Relaxed structures from a DFT study of gaseous Ti(C5Me5)(OMe)3; name: trimethoxo(pentamethylcyclopentadienyl)titanium

They can include metastable forms and fragments. An ion may have rearranged or come apart. Learned potentials proposed many of the starting structures.

The neutral form of Ti(C5Me5)(OMe)3 (13 C, 24 H, 3 O and 1 Ti atoms, singlet), relaxed in ωB97X-D3(BJ):
41
pbc="F F F"
Ti -0.558 -0.416 0.285
C 1.437 1.97 1.713
C 1.187 1.194 0.456
C 0.305 1.601 -0.588
C -0.517 2.858 -0.555
C 0.361 0.622 -1.616
C -0.35 0.629 -2.939
C 1.251 -0.407 -1.192
C 1.579 -1.629 -2.003
C 1.771 -0.045 0.086
C 2.766 -0.814 0.909
H 1.95 2.919 1.488
H 2.065 1.404 2.416
H 0.487 2.198 2.219
H -1.066 2.937 0.397
H -1.251 2.887 -1.372
H 0.125 3.75 -0.646
H -0.999 -0.253 -3.052
H 0.379 0.621 -3.765
H -0.974 1.525 -3.056
H 0.668 -2.114 -2.387
H 2.204 -1.365 -2.873
H 2.131 -2.373 -1.413
H 3.748 -0.312 0.904
H 2.912 -1.831 0.521
H 2.444 -0.9 1.958
C -3.139 0.45 -0.889
O -2.143 -0.494 -0.611
H -2.938 0.982 -1.836
H -3.215 1.204 -0.083
H -4.117 -0.053 -0.985
C 0.409 -3.269 1.125
O -0.305 -2.12 0.792
H -0.29 -4.099 1.335
H 1.032 -3.108 2.023
H 1.071 -3.584 0.298
C -2.118 -0.134 2.612
O -1.109 0.451 1.818
H -3.036 -0.327 2.027
H -2.372 0.546 3.444
H -1.783 -1.098 3.037

The cation of Ti(C5Me5)(OMe)3 (13 C, 24 H, 3 O and 1 Ti atoms, charge +1, doublet), relaxed in ωB97X-D3(BJ):
41
pbc="F F F"
Ti -0.655 -0.201 0.491
C 2.297 1.24 1.496
C 1.594 0.737 0.272
C 0.813 1.461 -0.633
C 0.453 2.907 -0.593
C 0.378 0.538 -1.722
C -0.43 0.983 -2.893
C 0.896 -0.719 -1.456
C 0.748 -1.978 -2.253
C 1.703 -0.609 -0.248
C 2.537 -1.696 0.325
H 3.38 1.322 1.313
H 2.144 0.564 2.349
H 1.929 2.233 1.787
H 0.796 3.389 0.331
H -0.636 3.044 -0.683
H 0.916 3.433 -1.445
H -0.859 0.132 -3.437
H 0.21 1.544 -3.596
H -1.243 1.653 -2.581
H 0.044 -1.846 -3.086
H 1.717 -2.284 -2.678
H 0.378 -2.798 -1.62
H 3.537 -1.675 -0.146
H -0.178 -3.662 1.629
H 2.683 -1.573 1.407
C -3.378 0.147 -0.799
O -2.115 0.468 -0.246
H -3.41 0.469 -1.853
H -4.167 0.673 -0.241
H -3.555 -0.939 -0.748
C -0.995 -2.923 1.658
O -0.795 -1.962 0.634
H -1.009 -2.434 2.645
H 2.101 -2.684 0.121
H -1.95 -3.442 1.49
C -1.201 1.338 3.036
O -0.648 0.379 2.157
H -2.082 1.816 2.576
H -0.448 2.109 3.268
H -1.503 0.844 3.972

The anion of Ti(C5Me5)(OMe)3 (13 C, 24 H, 3 O and 1 Ti atoms, charge -1, doublet), relaxed in ωB97X-D3(BJ):
41
pbc="F F F"
Ti 0.311 0.228 0.575
C -0.928 1.032 -2.589
C -0.684 -0.133 -1.671
C 0.519 -0.874 -1.604
C 1.75 -0.659 -2.437
C 0.385 -1.853 -0.57
C 1.468 -2.817 -0.167
C -0.909 -1.709 0.003
C -1.513 -2.497 1.134
C -1.562 -0.629 -0.663
C -2.95 -0.149 -0.333
H -0.614 0.8 -3.621
H -0.37 1.918 -2.242
H -1.995 1.301 -2.622
H 2.657 -0.849 -1.843
H 1.81 0.379 -2.8
H 1.778 -1.326 -3.32
H 2.374 -2.269 0.14
H 1.154 -3.441 0.683
H 1.736 -3.495 -0.998
H -1.701 -1.849 2.005
H -0.841 -3.304 1.463
H -2.468 -2.962 0.83
H -3.187 0.791 -0.852
H -3.059 0.038 0.748
H -3.717 -0.894 -0.619
C 3.102 1.203 0.43
O 2.226 0.195 0.812
H 3.737 0.898 -0.433
H 2.572 2.133 0.136
H 3.8 1.466 1.256
C 0.123 1.094 3.373
O -0.323 0.217 2.391
H 0.023 2.159 3.069
H -0.451 0.967 4.317
H 1.195 0.933 3.614
C -1.112 2.8 0.489
O 0.059 2.119 0.195
H -1.793 2.87 -0.39
H -0.904 3.846 0.808
H -1.697 2.323 1.305
